Relaxed structures: P-6m2 MoP(10-11) on P6/mmm NbB2(10-11)

2 cells of MoP(10-11) on 2 of NbB2(10-11), with [2-1-1-3] along [2-1-1-3]; the film is strained by +0.5% and −3.7% in the plane and +1.1% along its normal. The learned potential PET-MAD placed the film on the substrate, for up to three pairs of terminations. DFT then relaxed up to 6 Å on each side of the interface, with the rest of the substrate held and the rest of the film rigid, and the same atoms of each slab alone.

The interface (24 B, 12 Mo, 12 Nb and 12 P atoms), relaxed in r2SCAN+rVV10:
60
Lattice="1.5491 4.2684 0 -6.1965 0 0 0 0 38.4" pbc="T T F"
B -3.097 1.913 7.313
B 0.002 1.913 7.313
Nb -4.645 0.122 7.703
Nb -1.547 0.122 7.703
B -4.646 2.544 7.72
B -1.548 2.544 7.72
B -4.646 3.641 9.342
B -1.548 3.641 9.342
Nb -3.097 1.806 9.706
Nb 0.001 1.806 9.706
B -3.098 4.215 10.035
B 0 4.215 10.035
B -4.647 1.079 11.432
B -1.549 1.079 11.432
Nb -4.647 3.492 11.781
Nb -1.548 3.492 11.781
B -3.098 1.624 12.13
B 0 1.624 12.13
B -3.098 2.748 13.522
B 0 2.748 13.522
Nb -4.65 0.911 13.865
Nb -1.559 0.899 13.854
B -4.654 3.312 14.221
B -1.552 3.315 14.221
B -3.107 0.18 15.631
B -0.01 0.19 15.595
Nb -0.031 2.61 15.941
Nb -3.1 2.589 15.951
B -4.649 0.741 16.321
B -1.566 0.756 16.315
B -4.65 1.875 17.697
B -1.551 1.893 17.738
Nb -0.023 0.031 17.946
Nb -3.118 0.044 18.065
B 0.031 2.405 18.383
B -3.116 2.444 18.452
Mo -1.284 1.623 20.116
P 0.344 3.443 20.242
Mo -3.485 3.675 20.353
P -3.601 1.263 20.462
Mo -5.137 1.884 22.293
Mo -1.213 3.975 22.274
P -1.268 1.554 22.604
P -3.587 3.713 22.708
Mo -0.487 0.062 24.418
Mo -2.792 2.165 24.401
P -5.151 1.898 24.739
P -1.284 4.011 24.734
Mo -4.35 0.39 26.515
Mo -0.477 2.524 26.515
P -0.494 0.089 26.87
P -2.817 2.224 26.87
Mo -2.035 0.708 28.623
Mo -4.359 2.842 28.623
P -4.383 0.392 28.98
P -0.511 2.526 28.98
Mo 0.237 0.961 30.63
Mo -2.087 3.095 30.63
P -2.115 0.698 31.153
P -4.438 2.833 31.153

The strained slab of P-6m2 MoP(10-11) alone (12 Mo and 12 P atoms), relaxed in r2SCAN+rVV10:
24
Lattice="1.5491 4.2684 0 -6.1965 0 0 0 0 24" pbc="T T F"
P -3.589 1.205 6.525
P 0.283 3.339 6.525
Mo -1.219 1.481 6.621
Mo -3.543 3.615 6.621
Mo -5.134 1.758 8.572
Mo -1.262 3.893 8.572
P -1.286 1.482 8.914
P -3.609 3.617 8.914
Mo -2.818 2.095 10.698
Mo 1.055 4.229 10.698
P -5.167 1.802 11.005
P -1.295 3.936 11.005
Mo -4.379 0.281 12.791
Mo -0.506 2.415 12.791
P -2.846 2.115 13.146
P 1.026 4.249 13.146
Mo -2.064 0.599 14.9
Mo -4.388 2.733 14.9
P -4.413 0.283 15.256
P -0.54 2.418 15.256
Mo 0.208 0.852 16.906
Mo -2.116 2.986 16.906
P -2.144 0.589 17.43
P -4.468 2.724 17.43
